Relaxed surfaces of PaCoGe (Pnma)

Miller indices refer to the conventional cell with roughly a = 7.6 Å, b = 4.4 Å, c = 6.6 Å. A slab's termination, or an adsorbate's site, needn't be the most stable one. Unless it was free, the lattice is the bulk crystal's, which may come from another functional.

A (211) slab (20 Co, 20 Ge and 20 Pa atoms), relaxed in r2SCAN:
60
Lattice="7.8975 0 0 -2.959 10.56 0 0 0 27.5892" pbc="T T F"
Ge 5.089 7.296 8.019
Ge 3.991 1.094 8.426
Co 5.984 2.445 8.364
Ge 1.194 7.501 8.369
Pa -0.974 9.453 8.53
Pa 4.868 4.2 8.626
Pa 0.592 4.426 8.582
Ge 0.205 1.318 8.706
Pa 3.159 9.581 8.734
Co 2.059 2.795 8.833
Co -0.753 6.198 9.029
Co 3.196 6.37 9.26
Ge 2.726 4.414 10.596
Co 4.651 10.299 10.563
Co 0.713 10.353 10.627
Ge -1.234 4.915 11.024
Pa 4.554 7.016 10.987
Pa 5.996 1.808 11.074
Pa 2.373 1.521 11.183
Pa 0.888 6.942 11.271
Ge -1.244 9.073 11.346
Co 4.75 3.582 11.662
Ge 2.702 9.47 11.71
Co 0.78 3.912 11.957
Co 2.155 7.484 12.994
Ge 0.23 1.859 13.157
Co -1.765 7.793 13.329
Ge 4.201 2.368 13.693
Pa 2.06 4.435 13.695
Pa 4.832 9.562 13.81
Pa 0.596 9.83 13.779
Pa 6.327 4.398 13.894
Ge 4.186 6.464 13.896
Co 2.255 1.039 14.26
Ge 0.26 6.973 14.432
Co 6.232 1.349 14.596
Co -0.291 4.92 15.632
Co 3.637 5.251 15.928
Ge 2.726 9.922 15.879
Ge -1.225 10.32 16.243
Pa -0.398 1.891 16.318
Pa -1.884 7.311 16.406
Pa 2.391 7.025 16.515
Pa 3.833 1.817 16.603
Ge 1.724 3.918 16.566
Ge 5.661 4.418 16.994
Co 4.715 9.039 16.962
Co 0.777 9.093 17.026
Co 5.191 2.462 18.329
Co 1.243 2.635 18.56
Co -1.57 6.037 18.756
Ge 0.284 7.514 18.883
Pa 2.269 9.812 18.855
Pa -0.102 4.406 19.007
Pa 3.519 4.632 18.963
Pa -1.496 9.939 19.059
Ge 7.193 1.331 19.22
Co 2.403 6.388 19.225
Ge 4.397 7.738 19.163
Ge 3.299 1.537 19.57

A (101) slab (12 Co, 12 Ge and 12 Pa atoms), relaxed in r2SCAN:
36
Lattice="4.416 0 0 0 10.0383 0 0 0 29.4851" pbc="T T F"
Ge 1.104 9.656 7.82
Ge 1.104 5.601 8.682
Pa 3.312 7.6 8.669
Pa 1.104 2.462 8.798
Co 3.312 4.547 8.76
Co 3.312 9.801 8.765
Ge 3.312 1.333 10.612
Co 1.104 7.12 10.776
Pa 3.312 4.498 10.878
Pa 1.104 9.366 10.924
Co 1.104 2.196 11.087
Ge 3.312 7.314 11.787
Ge 1.104 3.971 12.759
Pa 3.312 1.888 13.585
Co 3.312 8.994 13.567
Pa 1.104 6.772 13.697
Co 3.312 4.105 13.775
Ge 1.104 9.974 13.803
Co 1.104 1.441 15.71
Ge 3.312 5.611 15.682
Pa 3.312 8.813 15.788
Pa 1.104 3.659 15.9
Co 1.104 6.591 15.918
Ge 3.312 1.576 16.727
Ge 1.104 8.271 17.698
Co 3.312 3.351 18.398
Pa 1.104 1.049 18.608
Pa 3.312 6.219 18.561
Co 3.312 8.465 18.709
Ge 1.104 4.214 18.873
Co 1.104 1 20.726
Pa 3.312 3.085 20.688
Co 1.104 5.784 20.721
Pa 1.104 7.985 20.816
Ge 3.312 9.984 20.803
Ge 3.312 5.929 21.665

A (210) slab (16 Co, 16 Ge and 16 Pa atoms), relaxed in r2SCAN:
48
Lattice="6.5475 0 0 0 11.6577 0 0 0 25.4639" pbc="T T F"
Ge 2.496 4.891 7.82
Ge 0.778 10.72 7.82
Pa 1.697 1.778 8.052
Pa 1.577 7.606 8.052
Co 0.165 4.727 8.227
Co 3.109 10.556 8.227
Ge 5.617 2.617 8.626
Ge 4.204 8.446 8.626
Pa 5.076 5.698 9.041
Pa 4.746 11.527 9.041
Co 3.252 2.878 9.091
Co 0.022 8.707 9.091
Co 0.066 1.359 10.643
Co 3.208 7.188 10.643
Pa 1.42 4.226 10.677
Pa 1.854 10.055 10.677
Ge 2.492 1.469 10.931
Ge 0.782 7.297 10.931
Ge 4.025 5.154 11.719
Ge 5.796 10.983 11.719
Pa 5.105 2.393 11.861
Co 6.451 5.246 11.892
Pa 4.716 8.222 11.861
Co 3.37 11.075 11.892
Pa 1.442 0.849 13.603
Co 3.178 3.825 13.572
Pa 1.831 6.678 13.603
Co 0.096 9.654 13.572
Ge 0.751 3.916 13.745
Ge 2.523 9.745 13.745
Ge 4.055 1.773 14.533
Ge 5.766 7.602 14.533
Co 6.481 1.883 14.821
Pa 4.694 4.845 14.786
Co 3.34 7.712 14.821
Pa 5.127 10.674 14.786
Co 3.296 0.364 16.373
Pa 1.802 3.373 16.423
Co 6.526 6.193 16.373
Pa 1.472 9.202 16.423
Ge 0.93 0.625 16.838
Ge 2.344 6.454 16.838
Co 3.439 4.344 17.236
Co 6.383 10.173 17.236
Pa 4.85 1.464 17.412
Pa 4.971 7.293 17.412
Ge 5.77 4.18 17.644
Ge 4.051 10.009 17.644

A (102) slab (16 Co, 16 Ge and 16 Pa atoms), relaxed in r2SCAN:
48
Lattice="4.416 0 0 0 16.5669 0 0 0 27.1158" pbc="T T F"
Pa 1.104 13.975 7.963
Co 1.104 8.006 8.35
Co 3.312 15.721 8.437
Ge 1.104 0.226 8.733
Ge 1.104 4.182 8.966
Ge 3.312 7.565 9.013
Pa 1.104 9.957 9.046
Ge 3.312 11.999 9.068
Pa 3.312 2.114 9.236
Co 1.104 12.843 9.832
Co 3.312 4.197 9.965
Pa 3.312 15.024 10.481
Pa 1.104 6.588 10.668
Co 1.104 0.99 11.124
Co 3.312 8.823 11.302
Pa 1.104 3.06 11.931
Ge 1.104 9.7 11.865
Ge 3.312 0.861 12.14
Ge 1.104 13.871 12.056
Ge 3.312 4.992 12.247
Pa 3.312 11.662 12.161
Co 1.104 5.782 12.832
Co 3.312 13.762 13.017
Pa 3.312 7.979 13.305
Pa 1.104 16.351 13.811
Co 1.104 10.568 14.099
Co 3.312 1.981 14.284
Ge 1.104 2.771 14.869
Ge 1.104 6.902 14.976
Pa 1.104 12.668 14.955
Ge 3.312 10.458 15.06
Pa 3.312 4.703 15.185
Ge 3.312 14.63 15.251
Co 1.104 15.507 15.814
Co 3.312 6.773 15.992
Pa 3.312 1.175 16.448
Pa 1.104 9.305 16.635
Co 1.104 3.566 17.151
Co 3.312 11.487 17.284
Pa 1.104 5.649 17.879
Ge 1.104 12.331 18.048
Ge 1.104 0.198 18.103
Pa 3.312 14.373 18.07
Ge 3.312 3.581 18.15
Ge 3.312 7.537 18.383
Co 1.104 8.609 18.679
Co 3.312 16.324 18.766
Pa 3.312 10.355 19.153
